Relaxed structures from a DFT study of CO adsorbed on hydroxylated anatase TiO2(001), with 4.7 terminal OH per nm²

They can include metastable forms and reference structures, such as a clean host or a free molecule. Learned potentials proposed many of the starting structures, and made any amorphous part.

A slab (CH12O79Ti36), relaxed in r2SCAN+rVV10 with the first 63 atoms held:
128
Lattice="11.3252 0 0 0 11.3252 0 0 0 29" pbc="T T F"
H 8.209 0.358 5
H 1.219 0.565 5.51
H 5.074 3.08 5.616
O 7.602 0.597 5.709
H 11.316 2.146 5.725
O 0.296 0.587 5.818
O 3.492 0.589 5.821
H 3.692 1.567 5.768
H 7.426 2.144 5.76
O 11.254 3.138 5.788
O 4.137 3.077 5.883
O 7.269 3.125 5.881
O 0.017 5.879 6.621
O 3.733 5.895 6.627
O 7.56 5.909 6.598
O 11.28 9.149 6.622
O 3.805 9.166 6.598
O 7.571 9.197 6.658
Ti 11.31 4.165 7.205
Ti 3.755 10.856 7.22
Ti 7.536 10.867 7.233
Ti 3.772 4.221 7.28
Ti 7.527 4.213 7.252
Ti 11.322 10.812 7.269
Ti -0.001 7.499 7.414
Ti 3.772 7.538 7.405
Ti 7.549 7.511 7.417
O 9.453 11.131 7.65
O 5.666 11.151 7.643
O 1.909 3.917 7.657
O 9.411 4.004 7.693
O 5.644 4.198 7.778
O 5.663 7.532 7.775
O 9.434 7.519 7.785
O 1.884 7.566 7.78
O 1.871 10.9 7.752
O 3.765 3.738 9.233
O 7.541 3.722 9.218
O 11.323 3.737 9.187
O 7.551 11.246 9.197
O 11.315 11.25 9.237
O 3.781 11.277 9.204
O 3.774 7.502 9.328
O 7.546 7.479 9.333
O 11.324 7.494 9.337
Ti 1.874 3.714 9.639
Ti 9.431 3.734 9.633
Ti 5.655 11.305 9.639
Ti 9.438 11.298 9.65
Ti 5.659 3.75 9.663
Ti 1.887 7.501 9.727
Ti 5.658 7.518 9.728
Ti 9.437 7.51 9.728
Ti 1.89 11.271 9.658
O 1.877 1.839 10.058
O 5.665 1.846 10.059
O 9.434 1.844 10.06
O 1.883 5.615 10.093
O 5.657 5.631 10.125
O 9.435 5.617 10.103
O 1.894 9.389 10.119
O 5.66 9.404 10.093
O 9.427 9.398 10.096
O 5.643 11.287 11.605
O 9.439 11.294 11.636
O 1.871 3.721 11.672
O 5.666 3.722 11.694
O 9.431 3.723 11.68
O 1.885 7.512 11.67
O 5.659 7.517 11.699
O 9.43 7.508 11.687
O 1.886 11.295 11.656
Ti 1.884 9.414 12.04
Ti 5.655 9.409 12.031
Ti 9.43 9.413 12.029
Ti 5.652 1.829 12.08
Ti 1.885 1.861 12.105
Ti 9.431 1.863 12.096
Ti 1.88 5.613 12.097
Ti 5.667 5.589 12.126
Ti 9.434 5.6 12.127
O 3.769 9.409 12.437
O 7.543 9.41 12.422
O 11.321 9.386 12.427
O 3.763 1.845 12.537
O 7.55 1.811 12.504
O 11.317 1.81 12.546
O 3.776 5.614 12.53
O 11.323 5.596 12.541
O 7.542 5.616 12.576
O 5.67 1.428 13.976
O 1.895 6.042 13.99
O 1.878 9.428 13.994
O 9.432 9.421 13.973
O 5.66 9.476 13.981
O 1.881 1.709 14.096
O 9.411 1.69 14.088
O 5.631 5.791 14.114
O 9.453 5.871 14.069
Ti 7.543 9.399 14.345
Ti 11.317 9.404 14.344
Ti 3.771 9.433 14.357
Ti 0.007 1.431 14.514
Ti 3.789 1.419 14.517
Ti 7.541 1.376 14.47
Ti 0.011 6.092 14.512
Ti 3.77 6.102 14.482
Ti 7.557 6.053 14.558
O 3.808 7.781 15.119
O 7.527 7.772 15.127
O 11.304 7.795 15.15
O 7.599 11.047 15.147
O 11.29 11.089 15.109
O 3.733 11.062 15.164
O 4.089 2.498 15.896
O 7.196 2.489 15.9
O 0.248 5.021 15.899
O 3.417 4.971 15.898
O 11.26 2.488 16.019
H 3.865 3.472 15.967
H 0.093 4.037 16.01
H 7.543 4.051 16.041
O 7.614 5.041 15.99
H 6.252 2.496 16.151
H 2.482 4.972 16.17
H 10.652 2.178 16.713
C 9.222 1.043 17.818
O 8.482 0.407 18.373

A slab (CH12O79Ti36), relaxed in r2SCAN+rVV10 with the first 63 atoms held:
128
Lattice="11.3252 0 0 0 11.3252 0 0 0 29" pbc="T T F"
H 8.209 0.358 5
H 1.219 0.565 5.51
H 5.074 3.08 5.616
O 7.602 0.597 5.709
H 11.316 2.146 5.725
O 0.296 0.587 5.818
O 3.492 0.589 5.821
H 3.692 1.567 5.768
H 7.426 2.144 5.76
O 11.254 3.138 5.788
O 4.137 3.077 5.883
O 7.269 3.125 5.881
O 0.017 5.879 6.621
O 3.733 5.895 6.627
O 7.56 5.909 6.598
O 11.28 9.149 6.622
O 3.805 9.166 6.598
O 7.571 9.197 6.658
Ti 11.31 4.165 7.205
Ti 3.755 10.856 7.22
Ti 7.536 10.867 7.233
Ti 3.772 4.221 7.28
Ti 7.527 4.213 7.252
Ti 11.322 10.812 7.269
Ti -0.001 7.499 7.414
Ti 3.772 7.538 7.405
Ti 7.549 7.511 7.417
O 9.453 11.131 7.65
O 5.666 11.151 7.643
O 1.909 3.917 7.657
O 9.411 4.004 7.693
O 5.644 4.198 7.778
O 5.663 7.532 7.775
O 9.434 7.519 7.785
O 1.884 7.566 7.78
O 1.871 10.9 7.752
O 3.765 3.738 9.233
O 7.541 3.722 9.218
O 11.323 3.737 9.187
O 7.551 11.246 9.197
O 11.315 11.25 9.237
O 3.781 11.277 9.204
O 3.774 7.502 9.328
O 7.546 7.479 9.333
O 11.324 7.494 9.337
Ti 1.874 3.714 9.639
Ti 9.431 3.734 9.633
Ti 5.655 11.305 9.639
Ti 9.438 11.298 9.65
Ti 5.659 3.75 9.663
Ti 1.887 7.501 9.727
Ti 5.658 7.518 9.728
Ti 9.437 7.51 9.728
Ti 1.89 11.271 9.658
O 1.877 1.839 10.058
O 5.665 1.846 10.059
O 9.434 1.844 10.06
O 1.883 5.615 10.093
O 5.657 5.631 10.125
O 9.435 5.617 10.103
O 1.894 9.389 10.119
O 5.66 9.404 10.093
O 9.427 9.398 10.096
O 5.648 11.287 11.608
O 9.44 11.294 11.636
O 1.873 3.721 11.671
O 5.665 3.722 11.693
O 9.432 3.723 11.68
O 1.888 7.512 11.67
O 5.658 7.517 11.699
O 9.429 7.507 11.687
O 1.882 11.294 11.657
Ti 1.885 9.413 12.04
Ti 5.656 9.409 12.031
Ti 9.429 9.413 12.028
Ti 5.652 1.831 12.082
Ti 1.886 1.862 12.105
Ti 9.43 1.863 12.096
Ti 1.882 5.613 12.096
Ti 5.667 5.589 12.126
Ti 9.434 5.6 12.127
O 3.769 9.411 12.435
O 7.544 9.404 12.423
O 11.32 9.377 12.427
O 3.761 1.839 12.535
O 7.552 1.812 12.505
O 11.316 1.81 12.547
O -0.001 5.595 12.54
O 3.777 5.613 12.53
O 7.542 5.615 12.575
O 5.669 1.455 13.983
O 1.896 6.041 13.989
O 1.879 9.426 13.993
O 9.432 9.433 13.975
O 5.66 9.475 13.98
O 1.88 1.725 14.096
O 9.414 1.694 14.09
O 5.632 5.792 14.113
O 9.454 5.868 14.068
Ti 7.544 9.398 14.346
Ti 11.316 9.4 14.341
Ti 3.772 9.434 14.355
Ti 0.007 1.439 14.513
Ti 3.788 1.425 14.521
Ti 7.542 1.385 14.475
Ti 0.011 6.089 14.509
Ti 3.771 6.103 14.482
Ti 7.557 6.052 14.557
O 3.808 7.783 15.118
O 7.527 7.772 15.124
O 11.304 7.792 15.144
O 7.582 11.053 15.138
O 11.307 11.097 15.093
O 3.732 11.066 15.159
O 4.066 2.493 15.911
O 7.222 2.492 15.912
O 0.251 5.019 15.897
O 3.42 4.975 15.9
O 11.263 2.482 16.04
H 3.859 3.47 15.977
H 0.096 4.038 16.017
H 7.553 4.052 16.047
O 7.614 5.043 15.99
H 6.291 2.485 16.199
H 2.485 4.977 16.172
H 10.715 2.192 16.779
C 9.484 10.638 17.437
O 9.569 0.4 17.727

A slab (CH12O79Ti36), relaxed in r2SCAN+rVV10 with the first 63 atoms held:
128
Lattice="11.3252 0 0 0 11.3252 0 0 0 29" pbc="T T F"
H 8.209 0.358 5
H 1.219 0.565 5.51
H 5.074 3.08 5.616
O 7.602 0.597 5.709
H 11.316 2.146 5.725
O 0.296 0.587 5.818
O 3.492 0.589 5.821
H 3.692 1.567 5.768
H 7.426 2.144 5.76
O 11.254 3.138 5.788
O 4.137 3.077 5.883
O 7.269 3.125 5.881
O 0.017 5.879 6.621
O 3.733 5.895 6.627
O 7.56 5.909 6.598
O 11.28 9.149 6.622
O 3.805 9.166 6.598
O 7.571 9.197 6.658
Ti 11.31 4.165 7.205
Ti 3.755 10.856 7.22
Ti 7.536 10.867 7.233
Ti 3.772 4.221 7.28
Ti 7.527 4.213 7.252
Ti 11.322 10.812 7.269
Ti -0.001 7.499 7.414
Ti 3.772 7.538 7.405
Ti 7.549 7.511 7.417
O 9.453 11.131 7.65
O 5.666 11.151 7.643
O 1.909 3.917 7.657
O 9.411 4.004 7.693
O 5.644 4.198 7.778
O 5.663 7.532 7.775
O 9.434 7.519 7.785
O 1.884 7.566 7.78
O 1.871 10.9 7.752
O 3.765 3.738 9.233
O 7.541 3.722 9.218
O 11.323 3.737 9.187
O 7.551 11.246 9.197
O 11.315 11.25 9.237
O 3.781 11.277 9.204
O 3.774 7.502 9.328
O 7.546 7.479 9.333
O 11.324 7.494 9.337
Ti 1.874 3.714 9.639
Ti 9.431 3.734 9.633
Ti 5.655 11.305 9.639
Ti 9.438 11.298 9.65
Ti 5.659 3.75 9.663
Ti 1.887 7.501 9.727
Ti 5.658 7.518 9.728
Ti 9.437 7.51 9.728
Ti 1.89 11.271 9.658
O 1.877 1.839 10.058
O 5.665 1.846 10.059
O 9.434 1.844 10.06
O 1.883 5.615 10.093
O 5.657 5.631 10.125
O 9.435 5.617 10.103
O 1.894 9.389 10.119
O 5.66 9.404 10.093
O 9.427 9.398 10.096
O 5.647 11.288 11.608
O 9.439 11.294 11.636
O 1.872 3.721 11.671
O 5.665 3.721 11.693
O 9.432 3.723 11.679
O 1.887 7.512 11.67
O 5.659 7.517 11.699
O 9.429 7.507 11.687
O 1.882 11.294 11.657
Ti 1.885 9.413 12.04
Ti 5.656 9.409 12.031
Ti 9.428 9.413 12.029
Ti 5.651 1.831 12.082
Ti 1.885 1.862 12.105
Ti 9.43 1.863 12.096
Ti 1.882 5.613 12.096
Ti 5.667 5.589 12.126
Ti 9.434 5.599 12.126
O 3.769 9.411 12.435
O 7.543 9.406 12.423
O 11.32 9.379 12.426
O 3.761 1.84 12.536
O 7.551 1.814 12.506
O 11.316 1.81 12.548
O 3.777 5.614 12.529
O 11.324 5.596 12.54
O 7.542 5.614 12.575
O 5.668 1.451 13.982
O 1.895 6.039 13.989
O 1.878 9.424 13.993
O 9.432 9.428 13.974
O 5.659 9.47 13.98
O 1.879 1.722 14.097
O 9.413 1.692 14.091
O 5.632 5.79 14.113
O 9.454 5.864 14.068
Ti 7.544 9.396 14.346
Ti 11.316 9.398 14.341
Ti 3.771 9.432 14.355
Ti 0.007 1.436 14.514
Ti 3.787 1.422 14.521
Ti 7.541 1.383 14.474
Ti 0.012 6.087 14.509
Ti 3.771 6.101 14.482
Ti 7.557 6.049 14.557
O 3.806 7.78 15.118
O 7.527 7.768 15.123
O 11.305 7.79 15.144
O 7.581 11.051 15.136
O 11.304 11.093 15.093
O 3.733 11.063 15.159
O 4.068 2.49 15.911
O 7.219 2.489 15.912
O 0.253 5.015 15.896
O 3.42 4.972 15.899
O 11.26 2.478 16.042
H 3.86 3.467 15.976
H 0.098 4.035 16.015
H 7.549 4.049 16.047
O 7.613 5.04 15.989
H 6.288 2.476 16.202
H 2.485 4.973 16.17
H 10.702 2.195 16.776
C 9.44 10.619 17.455
O 9.563 0.378 17.744

A slab (CH12O79Ti36), relaxed in r2SCAN+rVV10 with the first 63 atoms held:
128
Lattice="11.3252 0 0 0 11.3252 0 0 0 29" pbc="T T F"
H 8.209 0.358 5
H 1.219 0.565 5.51
H 5.074 3.08 5.616
O 7.602 0.597 5.709
H 11.316 2.146 5.725
O 0.296 0.587 5.818
O 3.492 0.589 5.821
H 3.692 1.567 5.768
H 7.426 2.144 5.76
O 11.254 3.138 5.788
O 4.137 3.077 5.883
O 7.269 3.125 5.881
O 0.017 5.879 6.621
O 3.733 5.895 6.627
O 7.56 5.909 6.598
O 11.28 9.149 6.622
O 3.805 9.166 6.598
O 7.571 9.197 6.658
Ti 11.31 4.165 7.205
Ti 3.755 10.856 7.22
Ti 7.536 10.867 7.233
Ti 3.772 4.221 7.28
Ti 7.527 4.213 7.252
Ti 11.322 10.812 7.269
Ti -0.001 7.499 7.414
Ti 3.772 7.538 7.405
Ti 7.549 7.511 7.417
O 9.453 11.131 7.65
O 5.666 11.151 7.643
O 1.909 3.917 7.657
O 9.411 4.004 7.693
O 5.644 4.198 7.778
O 5.663 7.532 7.775
O 9.434 7.519 7.785
O 1.884 7.566 7.78
O 1.871 10.9 7.752
O 3.765 3.738 9.233
O 7.541 3.722 9.218
O 11.323 3.737 9.187
O 7.551 11.246 9.197
O 11.315 11.25 9.237
O 3.781 11.277 9.204
O 3.774 7.502 9.328
O 7.546 7.479 9.333
O 11.324 7.494 9.337
Ti 1.874 3.714 9.639
Ti 9.431 3.734 9.633
Ti 5.655 11.305 9.639
Ti 9.438 11.298 9.65
Ti 5.659 3.75 9.663
Ti 1.887 7.501 9.727
Ti 5.658 7.518 9.728
Ti 9.437 7.51 9.728
Ti 1.89 11.271 9.658
O 1.877 1.839 10.058
O 5.665 1.846 10.059
O 9.434 1.844 10.06
O 1.883 5.615 10.093
O 5.657 5.631 10.125
O 9.435 5.617 10.103
O 1.894 9.389 10.119
O 5.66 9.404 10.093
O 9.427 9.398 10.096
O 5.645 11.288 11.607
O 9.437 11.294 11.636
O 1.869 3.721 11.672
O 5.667 3.721 11.694
O 9.433 3.723 11.68
O 1.887 7.512 11.67
O 5.658 7.517 11.698
O 9.43 7.508 11.687
O 1.886 11.294 11.656
Ti 1.885 9.413 12.039
Ti 5.655 9.409 12.031
Ti 9.429 9.413 12.028
Ti 5.652 1.83 12.084
Ti 1.885 1.861 12.105
Ti 9.43 1.863 12.095
Ti 1.882 5.612 12.096
Ti 5.667 5.589 12.125
Ti 9.435 5.6 12.127
O 3.769 9.411 12.436
O 7.543 9.407 12.421
O 11.321 9.385 12.425
O 3.761 1.842 12.537
O 7.552 1.81 12.507
O 11.315 1.803 12.546
O -0.001 5.598 12.541
O 3.777 5.612 12.529
O 7.543 5.617 12.575
O 5.669 1.45 13.983
O 1.896 6.039 13.99
O 1.878 9.428 13.993
O 9.431 9.424 13.972
O 5.659 9.473 13.98
O 1.877 1.717 14.096
O 9.413 1.7 14.091
O 5.632 5.794 14.112
O 9.454 5.868 14.069
Ti 7.543 9.399 14.344
Ti 11.316 9.406 14.341
Ti 3.771 9.435 14.356
Ti 0.004 1.434 14.512
Ti 3.787 1.424 14.521
Ti 7.543 1.381 14.476
Ti 0.013 6.097 14.51
Ti 3.771 6.104 14.482
Ti 7.557 6.055 14.554
O 3.806 7.782 15.118
O 7.529 7.771 15.126
O 11.304 7.796 15.146
O 7.589 11.049 15.137
O 11.295 11.093 15.099
O 3.733 11.065 15.16
O 4.064 2.494 15.908
O 7.219 2.495 15.91
O 0.254 5.035 15.907
O 3.425 4.979 15.903
O 11.274 2.501 16.022
H 3.858 3.472 15.977
H 0.129 4.044 15.991
H 7.537 4.047 16.029
O 7.61 5.039 15.986
H 6.29 2.476 16.204
H 2.494 4.989 16.185
H 10.649 2.313 16.732
O 9.594 3.836 18.196
C 9.494 4.932 18.445

A slab (H12O78Ti36), relaxed in r2SCAN+rVV10 with the first 63 atoms held:
126
Lattice="11.3252 0 0 0 11.3252 0 0 0 29" pbc="T T F"
H 8.209 0.358 5
H 1.219 0.565 5.51
H 5.074 3.08 5.616
O 7.602 0.597 5.709
H 11.316 2.146 5.725
O 0.296 0.587 5.818
O 3.492 0.589 5.821
H 3.692 1.567 5.768
H 7.426 2.144 5.76
O 11.254 3.138 5.788
O 4.137 3.077 5.883
O 7.269 3.125 5.881
O 0.017 5.879 6.621
O 3.733 5.895 6.627
O 7.56 5.909 6.598
O 11.28 9.149 6.622
O 3.805 9.166 6.598
O 7.571 9.197 6.658
Ti 11.31 4.165 7.205
Ti 3.755 10.856 7.22
Ti 7.536 10.867 7.233
Ti 3.772 4.221 7.28
Ti 7.527 4.213 7.252
Ti 11.322 10.812 7.269
Ti -0.001 7.499 7.414
Ti 3.772 7.538 7.405
Ti 7.549 7.511 7.417
O 9.453 11.131 7.65
O 5.666 11.151 7.643
O 1.909 3.917 7.657
O 9.411 4.004 7.693
O 5.644 4.198 7.778
O 5.663 7.532 7.775
O 9.434 7.519 7.785
O 1.884 7.566 7.78
O 1.871 10.9 7.752
O 3.765 3.738 9.233
O 7.541 3.722 9.218
O 11.323 3.737 9.187
O 7.551 11.246 9.197
O 11.315 11.25 9.237
O 3.781 11.277 9.204
O 3.774 7.502 9.328
O 7.546 7.479 9.333
O 11.324 7.494 9.337
Ti 1.874 3.714 9.639
Ti 9.431 3.734 9.633
Ti 5.655 11.305 9.639
Ti 9.438 11.298 9.65
Ti 5.659 3.75 9.663
Ti 1.887 7.501 9.727
Ti 5.658 7.518 9.728
Ti 9.437 7.51 9.728
Ti 1.89 11.271 9.658
O 1.877 1.839 10.058
O 5.665 1.846 10.059
O 9.434 1.844 10.06
O 1.883 5.615 10.093
O 5.657 5.631 10.125
O 9.435 5.617 10.103
O 1.894 9.389 10.119
O 5.66 9.404 10.093
O 9.427 9.398 10.096
O 5.645 11.288 11.608
O 9.438 11.294 11.636
O 1.871 3.72 11.672
O 5.667 3.721 11.694
O 9.432 3.723 11.68
O 1.887 7.512 11.67
O 5.658 7.516 11.698
O 9.43 7.507 11.687
O 1.885 11.294 11.656
Ti 1.885 9.413 12.039
Ti 5.655 9.41 12.03
Ti 9.429 9.413 12.028
Ti 5.652 1.831 12.084
Ti 1.886 1.861 12.106
Ti 9.43 1.863 12.095
Ti 1.882 5.612 12.096
Ti 5.668 5.59 12.126
Ti 9.435 5.6 12.127
O 3.769 9.409 12.435
O 7.543 9.406 12.42
O 11.321 9.383 12.425
O 3.762 1.84 12.538
O 7.552 1.809 12.506
O 11.316 1.804 12.546
O -0.001 5.596 12.54
O 3.777 5.612 12.529
O 7.543 5.616 12.575
O 5.671 1.458 13.986
O 1.896 6.04 13.989
O 1.878 9.429 13.993
O 9.432 9.425 13.972
O 5.659 9.472 13.979
O 1.876 1.719 14.097
O 9.414 1.697 14.089
O 5.633 5.794 14.113
O 9.455 5.868 14.068
Ti 7.543 9.398 14.343
Ti 11.317 9.404 14.34
Ti 3.771 9.434 14.355
Ti 0.004 1.433 14.512
Ti 3.787 1.424 14.523
Ti 7.543 1.379 14.476
Ti 0.013 6.093 14.509
Ti 3.772 6.103 14.482
Ti 7.558 6.053 14.557
O 3.806 7.783 15.118
O 7.53 7.772 15.126
O 11.304 7.795 15.145
O 7.588 11.048 15.138
O 11.296 11.093 15.099
O 3.735 11.064 15.16
O 4.057 2.491 15.914
O 7.237 2.489 15.917
O 0.254 5.027 15.901
O 3.422 4.977 15.901
O 11.262 2.491 16.032
H 3.856 3.469 15.981
H 0.111 4.043 16.008
H 7.556 4.051 16.041
O 7.615 5.042 15.988
H 6.31 2.474 16.217
H 2.49 4.986 16.18
H 10.665 2.244 16.747
